Relaxed structures from a DFT study of CH3CHCHC adsorbed on Si-terminated C54-TiSi2(111)

They can include metastable forms and reference structures, such as a clean host or a free molecule. Learned potentials proposed many of the starting structures, and made any amorphous part.

A slab (C4H5Si48Ti24), relaxed in rev-vdW-DF2 with the first 30 atoms held:
81
Lattice="11.8869 0 0 -3.2621 11.4608 0 0 0 25" pbc="T T F"
Si 0.07 2.651 6
Si 6.014 2.651 6
Si 2.945 6.471 6
Si 8.889 6.471 6
Si -0.123 10.292 6
Si 5.82 10.292 6
Si 3.042 1.896 6.934
Si 8.986 1.896 6.934
Si -0.026 5.716 6.934
Si 5.917 5.716 6.934
Si 2.849 9.536 6.934
Si 8.792 9.536 6.934
Ti 5.072 0.384 7.256
Ti 11.016 0.384 7.256
Ti 2.004 4.204 7.256
Ti 7.947 4.204 7.256
Ti -1.065 8.024 7.256
Ti 4.879 8.024 7.256
Ti -0.968 3.448 8.19
Ti 4.975 3.448 8.19
Ti 1.907 7.269 8.19
Ti 7.85 7.269 8.19
Ti -1.162 11.089 8.19
Ti 4.782 11.089 8.19
Si 1.062 1.936 8.512
Si 7.005 1.936 8.512
Si 3.937 5.757 8.512
Si 9.88 5.757 8.512
Si 0.868 9.577 8.512
Si 6.812 9.577 8.512
Si 6.864 5.024 9.449
Si 3.808 8.843 9.448
Si 3.989 1.197 9.463
Si 9.938 1.216 9.455
Si 0.932 5.025 9.464
Si -2.137 8.855 9.46
Si 2.927 3.443 9.736
Si 8.862 3.452 9.727
Si -0.137 7.258 9.731
Si 5.794 7.265 9.715
Si 2.72 11.078 9.707
Si 8.66 11.096 9.717
Si -0.045 2.697 10.546
Si 5.892 2.701 10.539
Si 2.843 6.509 10.534
Si 8.773 6.537 10.543
Si 5.695 10.355 10.542
Si -0.274 10.31 10.611
Ti 1.989 1.161 11.145
Ti 7.933 1.185 11.118
Ti -1.08 5.014 11.143
Ti 4.873 4.999 11.128
Ti 1.823 8.803 11.1
Ti 7.716 8.816 11.074
Ti 10.873 0.443 11.883
Ti 4.986 0.468 11.869
Ti 1.874 4.261 11.901
Ti 7.809 4.255 11.901
Ti -1.17 8.091 11.908
Ti 4.756 8.084 11.887
Si 6.733 6.571 12.216
Si 3.647 10.377 12.237
Si 3.812 2.738 12.268
Si 9.758 2.731 12.258
Si 0.722 6.552 12.298
Si -2.423 10.323 12.421
Si 0.211 2.599 12.907
Si 6.162 2.614 12.903
Si 9.058 6.278 12.91
Si 3.061 6.448 12.892
Si 5.994 10.212 12.895
Si 0.272 10.374 13.002
C -1.244 9.523 13.638
C -1.211 8.295 14.306
C 9.511 7.408 14.524
H 8.577 7.986 14.629
H -0.286 7.992 14.811
H -1.292 5.768 15.467
C 9.713 6.401 15.657
H 8.842 5.74 15.774
H 9.876 6.932 16.609

A slab (C4H5Si48Ti24), relaxed in rev-vdW-DF2 with the first 30 atoms held:
81
Lattice="11.8869 0 0 -3.2621 11.4608 0 0 0 25" pbc="T T F"
Si 0.07 2.651 6
Si 6.014 2.651 6
Si 2.945 6.471 6
Si 8.889 6.471 6
Si -0.123 10.292 6
Si 5.82 10.292 6
Si 3.042 1.896 6.934
Si 8.986 1.896 6.934
Si -0.026 5.716 6.934
Si 5.917 5.716 6.934
Si 2.849 9.536 6.934
Si 8.792 9.536 6.934
Ti 5.072 0.384 7.256
Ti 11.016 0.384 7.256
Ti 2.004 4.204 7.256
Ti 7.947 4.204 7.256
Ti -1.065 8.024 7.256
Ti 4.879 8.024 7.256
Ti -0.968 3.448 8.19
Ti 4.975 3.448 8.19
Ti 1.907 7.269 8.19
Ti 7.85 7.269 8.19
Ti -1.162 11.089 8.19
Ti 4.782 11.089 8.19
Si 1.062 1.936 8.512
Si 7.005 1.936 8.512
Si 3.937 5.757 8.512
Si 9.88 5.757 8.512
Si 0.868 9.577 8.512
Si 6.812 9.577 8.512
Si 0.935 5.025 9.442
Si 3.992 1.209 9.455
Si 9.939 1.21 9.469
Si 6.857 5.041 9.454
Si -2.147 8.838 9.458
Si 3.798 8.855 9.45
Si 2.923 3.455 9.729
Si 8.839 3.452 9.737
Si -0.156 7.26 9.706
Si 5.784 7.283 9.722
Si 2.721 11.084 9.722
Si 8.676 11.088 9.739
Si -0.018 2.7 10.528
Si 5.885 2.706 10.484
Si 2.826 6.53 10.538
Si -0.245 10.345 10.534
Si 5.701 10.338 10.543
Si 8.732 6.495 10.602
Ti 1.994 1.176 11.134
Ti 7.918 1.173 11.118
Ti -1.046 4.992 11.089
Ti 4.846 4.992 11.103
Ti 1.795 8.824 11.11
Ti 7.736 8.811 11.133
Ti 4.918 0.44 11.887
Ti 10.889 0.436 11.903
Ti 1.858 4.275 11.882
Ti -1.145 8.119 11.864
Ti 4.722 8.09 11.876
Ti 7.864 4.271 12.042
Si 9.769 2.723 12.227
Si 0.763 6.564 12.24
Si 3.785 2.75 12.278
Si -2.334 10.364 12.268
Si 3.615 10.388 12.253
Si 6.603 6.583 12.426
Si 6.112 2.578 12.797
Si 0.217 2.588 12.892
Si 3.101 6.407 12.895
Si 5.959 10.241 12.9
Si 0.014 10.255 12.897
Si 9.308 6.518 12.974
C 7.756 5.802 13.655
C 7.669 4.578 14.367
C 8.776 3.701 14.485
H 9.768 4.169 14.463
H 6.718 4.285 14.83
H 9.451 1.712 15.04
H 7.691 1.944 15.134
C 8.664 2.437 15.29
H 8.756 2.669 16.366

A slab (C4H5Si48Ti24), relaxed in rev-vdW-DF2 with the first 30 atoms held:
81
Lattice="11.8869 0 0 -3.2621 11.4608 0 0 0 25" pbc="T T F"
Si 0.07 2.651 6
Si 6.014 2.651 6
Si 2.945 6.471 6
Si 8.889 6.471 6
Si -0.123 10.292 6
Si 5.82 10.292 6
Si 3.042 1.896 6.934
Si 8.986 1.896 6.934
Si -0.026 5.716 6.934
Si 5.917 5.716 6.934
Si 2.849 9.536 6.934
Si 8.792 9.536 6.934
Ti 5.072 0.384 7.256
Ti 11.016 0.384 7.256
Ti 2.004 4.204 7.256
Ti 7.947 4.204 7.256
Ti -1.065 8.024 7.256
Ti 4.879 8.024 7.256
Ti -0.968 3.448 8.19
Ti 4.975 3.448 8.19
Ti 1.907 7.269 8.19
Ti 7.85 7.269 8.19
Ti -1.162 11.089 8.19
Ti 4.782 11.089 8.19
Si 1.062 1.936 8.512
Si 7.005 1.936 8.512
Si 3.937 5.757 8.512
Si 9.88 5.757 8.512
Si 0.868 9.577 8.512
Si 6.812 9.577 8.512
Si 9.934 1.214 9.443
Si 0.948 5.031 9.449
Si 3.997 1.196 9.454
Si 6.871 5.035 9.451
Si -2.133 8.849 9.452
Si 3.812 8.853 9.463
Si 2.918 3.433 9.726
Si 8.849 3.454 9.697
Si -0.148 7.268 9.749
Si 5.807 7.282 9.735
Si 2.725 11.085 9.72
Si 8.665 11.104 9.715
Si -0.042 2.683 10.531
Si 5.862 2.7 10.545
Si 2.828 6.524 10.545
Si -0.238 10.326 10.547
Si 8.767 6.536 10.599
Si 5.708 10.381 10.616
Ti 2 1.187 11.106
Ti 7.894 1.197 11.055
Ti -1.044 4.99 11.097
Ti 4.859 5.009 11.123
Ti 1.813 8.824 11.144
Ti 7.774 8.848 11.136
Ti 4.964 0.408 11.899
Ti 10.854 0.423 11.885
Ti 7.797 4.205 11.877
Ti 1.875 4.259 11.892
Ti -1.27 8.039 11.938
Ti 4.807 8.056 11.937
Si 3.84 2.726 12.249
Si 9.763 2.687 12.18
Si -2.305 10.443 12.202
Si 3.751 10.38 12.231
Si 6.724 6.452 12.267
Si 0.745 6.557 12.277
Si 0.205 2.598 12.892
Si 6.181 2.56 12.908
Si 9.259 5.906 12.915
Si 3.086 6.434 12.906
Si 0.004 10.238 12.913
Si 6.085 10.052 13.025
C 6.839 8.162 13.108
C 8.128 8.434 13.644
C 9.218 7.471 14.031
H -1.682 8.037 14.001
H 8.26 9.394 14.177
C 9.136 7.042 15.515
H 8.206 6.485 15.697
H 9.99 6.405 15.793
H 9.142 7.932 16.166
